Relaxed crystal structures

Tl4Sb (P4/mcc), relaxed in r2SCAN+rVV10:
{"group": "P4/mcc", "cell": {"a": 7.031, "c": 6.184}, "sites": [["Tl", "8m", 0.1906, 0.3684, 0], ["Sb", "2a", 0, 0, 0.25]]}

TiBi4 (P4/mcc), relaxed in r2SCAN+rVV10:
{"group": "P4/mcc", "cell": {"a": 7.169, "c": 5.682}, "sites": [["Ti", "2a", 0, 0, 0.25], ["Bi", "8m", 0.1533, 0.3296, 0]]}

Li4Ir (P4/mcc), relaxed in r2SCAN+rVV10:
{"group": "P4/mcc", "cell": {"a": 5.888, "c": 4.912}, "sites": [["Li", "8m", 0.1843, 0.3431, 0], ["Ir", "2a", 0, 0, 0.25]]}

HfBi4 (P4/mcc), relaxed in r2SCAN+rVV10:
{"group": "P4/mcc", "cell": {"a": 7.185, "c": 5.87}, "sites": [["Hf", "2a", 0, 0, 0.25], ["Bi", "8m", 0.1606, 0.3395, 0]]}
